Relaxed surfaces of Sc2GaCo3 (P63/mmc)

Miller indices refer to the conventional cell with roughly a = 5.0 Å, c = 7.9 Å. A slab's termination, or an adsorbate's site, needn't be the most stable one. Unless it was free, the lattice is the bulk crystal's, which may come from another functional.

A (0001) slab (24 Co, 8 Ga and 16 Sc atoms, net moment 28.2 μB), relaxed in r2SCAN:
48
Lattice="4.9406 0 0 0 8.5574 0 0 0 31.3864" pbc="T T F"
Ga 0 0.011 7.59
Sc 0 2.862 8.097
Sc 2.47 7.116 8.069
Co 1.298 0.763 9.534
Co 3.643 0.763 9.534
Co 2.47 2.865 9.52
Co 1.218 4.988 9.526
Co 3.723 4.988 9.526
Co 0 7.03 9.522
Sc 0 2.846 11.005
Sc 2.47 7.146 11.009
Ga 0 0 11.558
Ga 2.47 4.283 11.609
Sc 2.47 1.426 12.136
Sc 0 5.714 12.159
Co 0 1.487 13.641
Co 1.192 3.538 13.645
Co 3.748 3.538 13.645
Co 2.47 5.758 13.644
Co 1.282 7.82 13.638
Co 3.659 7.82 13.638
Sc 2.47 1.425 15.117
Sc 0 5.705 15.139
Ga 0 0.001 15.687
Ga 2.47 4.278 15.699
Sc 2.47 7.131 16.247
Sc 0 2.854 16.27
Co 1.278 0.74 17.742
Co 3.663 0.74 17.742
Co 2.47 2.792 17.745
Co 1.188 5.016 17.748
Co 3.752 5.016 17.748
Co 0 7.078 17.743
Sc 2.47 7.122 19.227
Sc 0 2.853 19.25
Ga 2.47 4.279 19.828
Ga 0 8.553 19.777
Sc 2.47 1.433 20.381
Sc 0 5.691 20.378
Co 0 1.413 21.866
Co 1.172 3.515 21.852
Co 3.768 3.515 21.852
Co 2.47 5.806 21.864
Co 1.253 7.848 21.861
Co 3.688 7.848 21.861
Sc 2.47 1.416 23.289
Sc 0 5.72 23.317
Ga 2.47 4.268 23.796

A (0001) slab (12 Co, 4 Ga and 8 Sc atoms, net moment 13.9 μB), relaxed in r2SCAN with the first 10 atoms held:
24
Lattice="4.9406 0 0 -2.4703 4.2787 0 0 0 30.8154" pbc="T T F"
Sc 2.47 1.426 12.143
Co 0 1.48 13.632
Co -1.189 3.539 13.632
Co 1.189 3.539 13.632
Sc 2.47 1.426 15.122
Ga 0 0 15.693
Sc 0 2.852 16.264
Co 1.282 0.74 17.754
Co 3.659 0.74 17.754
Co 2.47 2.799 17.754
Ga 0 0 7.6
Sc 0 2.852 8.018
Co 1.287 0.743 9.54
Co 3.654 0.743 9.54
Co 2.47 2.793 9.54
Sc 0 2.852 10.995
Ga 0 0 11.576
Sc 0 2.852 19.233
Ga 0 0 19.801
Sc 2.47 1.426 20.381
Co 0 1.454 21.886
Co -1.211 3.552 21.886
Co 1.211 3.552 21.886
Sc 2.47 1.426 23.255

A (10-12) slab (24 Co, 8 Ga and 16 Sc atoms, net moment 29.2 μB), relaxed in r2SCAN:
48
Lattice="4.9406 0 0 0 11.8819 0 0 0 26.6066" pbc="T T F"
Sc 0 3.539 7.669
Co 1.186 0.78 8.213
Co 3.755 0.78 8.213
Sc 2.47 10.146 8.204
Co 0 6.12 8.719
Ga 0 8.566 8.706
Ga 2.47 2.763 8.818
Sc 2.47 7.093 9.316
Co 0 11 9.337
Co 1.219 4.607 9.856
Co 3.721 4.607 9.856
Sc 0 2.035 10.26
Sc 2.47 0.2 10.462
Co 1.29 9.465 10.801
Co 3.65 9.465 10.801
Sc 0 6.938 11.179
Co 2.47 3.011 11.416
Ga 2.47 5.521 11.812
Ga 0 11.417 11.818
Co 2.47 7.996 12.256
Sc 0 4.088 12.425
Co 1.273 1.508 12.809
Co 3.667 1.508 12.809
Sc 2.47 10.814 13.248
Sc 0 8.98 13.359
Co 1.197 6.404 13.798
Co 3.744 6.404 13.798
Sc 2.47 3.824 14.182
Co 0 11.798 14.351
Ga 0 2.391 14.795
Ga 2.47 8.377 14.789
Co 0 4.901 15.19
Sc 2.47 0.974 15.428
Co 1.18 10.328 15.806
Co 3.76 10.328 15.806
Sc 0 7.712 16.144
Sc 2.47 5.877 16.347
Co 1.251 3.305 16.751
Co 3.689 3.305 16.751
Sc 0 0.819 17.291
Co 2.47 8.794 17.27
Ga 0 5.149 17.788
Co 2.47 1.792 17.887
Ga 2.47 11.228 17.901
Co 1.285 7.132 18.394
Co 3.656 7.132 18.394
Sc 0 9.648 18.402
Sc 2.47 4.373 18.938

A (20-23) slab (42 Co, 14 Ga and 28 Sc atoms, net moment 52.5 μB), relaxed in r2SCAN with the first 29 atoms held:
84
Lattice="4.9406 0 0 2.4703 20.8942 0 0 0 27.9805" pbc="T T F"
Sc 2.47 12.583 12.09
Sc 4.941 5.801 12.233
Ga 4.941 1.247 12.302
Sc 2.47 17.587 12.372
Sc 4.941 10.806 12.514
Co 1.282 3.328 12.984
Co 3.659 3.328 12.984
Co 4.941 13.725 13.048
Ga 4.941 16.261 13.146
Co 4.941 18.796 13.245
Co 1.189 8.299 13.308
Co 3.752 8.299 13.308
Sc 2.47 0.821 13.778
Sc 2.47 14.934 13.921
Ga 2.47 10.38 13.99
Sc 2.47 5.826 14.06
Sc 2.47 19.938 14.202
Co 4.941 1.964 14.736
Co 3.752 12.46 14.673
Co 6.129 12.46 14.673
Ga 4.941 4.499 14.834
Co 4.941 7.034 14.933
Co 3.659 17.432 14.996
Co 6.222 17.432 14.996
Sc 4.941 9.954 15.466
Sc 2.47 3.172 15.609
Sc 4.941 14.959 15.748
Ga 4.941 19.513 15.678
Sc 2.47 8.177 15.89
Sc 4.941 4.724 7.629
Co 4.941 7.437 8.342
Ga 4.941 9.894 8.253
Co 1.185 1.958 8.565
Co 3.756 1.958 8.565
Sc 2.47 8.507 8.773
Ga 2.47 4.027 8.855
Sc 4.941 20.325 8.951
Sc 2.47 13.521 9.271
Co 1.225 6.028 9.621
Co 3.715 6.028 9.621
Ga 2.47 18.834 9.67
Co 4.941 0.455 9.907
Co 3.647 11.023 9.973
Co 6.234 11.023 9.973
Co 2.47 16.391 9.983
Sc 4.941 3.5 10.375
Sc 4.941 17.465 10.479
Ga 4.941 13.03 10.581
Sc 4.941 8.459 10.692
Sc 2.47 1.711 10.858
Co 3.699 15.048 11.302
Co 6.182 15.048 11.302
Co 2.47 4.636 11.388
Ga 2.47 7.169 11.462
Co 2.47 9.688 11.544
Co 3.757 20.044 11.594
Co 6.124 20.044 11.594
Co 1.183 0.712 16.387
Co 3.757 0.712 16.387
Co 2.47 11.088 16.423
Ga 2.47 13.585 16.525
Co 2.47 16.117 16.593
Co 1.241 5.717 16.675
Co 3.699 5.717 16.675
Sc 2.47 19.05 17.121
Sc 4.941 12.268 17.311
Ga 4.941 7.731 17.439
Sc 4.941 3.294 17.505
Sc 4.941 17.263 17.591
Co 2.47 4.366 17.984
Co 1.275 9.809 17.962
Co 3.666 9.809 17.962
Co 4.941 20.299 18.073
Ga 2.47 1.924 18.309
Co 3.712 14.712 18.377
Co 6.169 14.712 18.377
Sc 2.47 7.183 18.697
Sc 4.941 0.431 19.03
Sc 2.47 12.158 19.144
Ga 2.47 16.729 19.116
Co 3.756 18.796 19.416
Co 6.126 18.796 19.416
Co 4.941 13.312 19.651
Sc 4.941 16.097 20.335

A (10-13) slab (30 Co, 10 Ga and 20 Sc atoms, net moment 36.7 μB), relaxed in r2SCAN with the first 20 atoms held:
60
Lattice="4.9406 0 0 2.4703 15.255 0 0 0 26.2386" pbc="T T F"
Sc 2.47 10.763 11.013
Co 3.659 13.391 11.096
Co 6.222 13.391 11.096
Sc 2.47 0.719 11.208
Co 4.941 4.586 11.852
Ga 2.47 8.055 12.074
Co 4.941 11.523 12.296
Sc 4.941 0.136 12.94
Co 1.282 2.718 13.052
Co 3.659 2.718 13.052
Sc 2.47 5.346 13.135
Ga 4.941 13.882 13.23
Sc 4.941 7.163 13.325
Co 3.752 9.791 13.408
Co 6.129 9.791 13.408
Sc 2.47 12.373 13.52
Co 2.47 0.986 14.165
Ga 4.941 4.454 14.386
Co 2.47 7.923 14.608
Sc 4.941 11.79 15.252
Ga 4.941 0.123 7.501
Co 2.47 3.374 7.98
Sc 4.941 7.419 8.296
Ga 2.47 5.805 8.477
Sc 2.47 12.571 8.544
Sc 4.941 14.609 8.588
Sc 4.941 4.24 8.834
Co 3.677 9.879 8.773
Co 6.205 9.879 8.773
Co 1.233 1.691 8.886
Co 3.708 1.691 8.886
Co 2.47 8.061 9.558
Ga 4.941 11.783 9.648
Co 2.47 15.101 10.043
Sc 2.47 3.751 10.585
Co 1.181 6.298 10.704
Co 3.759 6.298 10.704
Sc 4.941 8.953 10.86
Ga 4.941 2.251 10.957
Co 3.666 14.364 15.38
Co 6.216 14.364 15.38
Sc 4.941 1.733 15.47
Ga 2.47 10.261 15.485
Sc 2.47 3.549 15.596
Co 1.292 6.201 15.757
Co 3.648 6.201 15.757
Sc 4.941 8.746 15.874
Co 2.47 12.673 16.555
Ga 2.47 0.701 16.836
Co 4.941 4.427 16.898
Co 3.702 10.821 17.516
Co 6.179 10.821 17.516
Sc 2.47 8.217 17.615
Co 1.212 2.616 17.692
Co 3.729 2.616 17.692
Sc 4.941 13.087 17.89
Sc 2.47 15.221 17.87
Ga 4.941 6.683 17.985
Sc 2.47 5.055 18.179
Co 4.941 9.139 18.446

A (11-23) slab (36 Co, 12 Ga and 24 Sc atoms, net moment 44.9 μB), relaxed in r2SCAN with the first 29 atoms held:
72
Lattice="8.5574 0 0 4.2787 11.0848 0 0 0 25.8878" pbc="T T F"
Sc 2.852 6.555 11.012
Co 5.758 2.946 11.09
Co 5.019 8.457 11.124
Co 9.297 8.519 11.055
Sc 7.131 10.422 11.167
Ga 4.279 10.847 11.549
Sc 5.705 0.187 11.931
Co 3.539 2.089 12.043
Co 7.818 2.151 11.974
Co 7.078 7.663 12.008
Sc 9.984 4.054 12.086
Ga 4.279 4.478 12.467
Sc 7.131 4.903 12.849
Co 1.48 1.294 12.927
Co 5.019 6.868 12.892
Co 9.297 6.806 12.961
Sc 11.41 8.77 13.004
Ga 8.557 9.195 13.386
Co 3.539 0.5 13.811
Co 2.799 6.011 13.845
Sc 5.705 9.62 13.768
Co 7.818 0.438 13.88
Sc 5.705 2.402 13.923
Ga 8.557 2.827 14.304
Sc 2.852 3.252 14.686
Co 9.297 5.216 14.729
Co 5.019 5.154 14.798
Sc 7.131 7.119 14.841
Co 10.037 10.728 14.764
Sc 2.721 2.919 7.592
Co 0.922 0.826 7.747
Ga 8.503 3.092 7.861
Sc 5.778 3.663 8.365
Sc 10.015 7.404 8.43
Co 7.865 5.401 8.476
Co 3.584 5.432 8.59
Co 7.084 10.975 8.628
Ga 4.231 7.802 8.736
Sc 7.053 8.277 8.955
Sc 7.159 0.785 9.224
Co 10.06 4.618 9.253
Co 5.017 10.076 9.292
Co 9.173 10.05 9.393
Ga 4.366 1.462 9.577
Sc 1.422 1.835 10.066
Co 3.576 3.794 10.166
Co 7.805 3.775 10.237
Co 11.348 9.297 10.155
Sc 5.723 5.834 10.32
Ga 8.566 6.197 10.613
Ga 4.292 7.491 15.234
Sc 10.01 7.858 15.544
Co 12.106 9.925 15.599
Co 7.077 4.4 15.714
Co 7.851 9.879 15.676
Sc 1.452 0.737 15.801
Ga 4.37 1.124 16.281
Co 4.894 3.617 16.459
Sc 7.18 1.795 16.608
Co 9.299 3.579 16.555
Co 5.781 9.046 16.589
Sc 2.779 5.392 16.87
Co 2.806 2.673 17.226
Ga 8.497 5.825 17.164
Co 7.925 8.261 17.328
Co 3.509 8.289 17.407
Sc 5.718 6.474 17.483
Sc 10.097 10.07 17.55
Ga 4.264 10.553 17.989
Co 0.91 1.763 18.112
Co 10.039 7.557 18.142
Sc 7.031 10.638 18.278
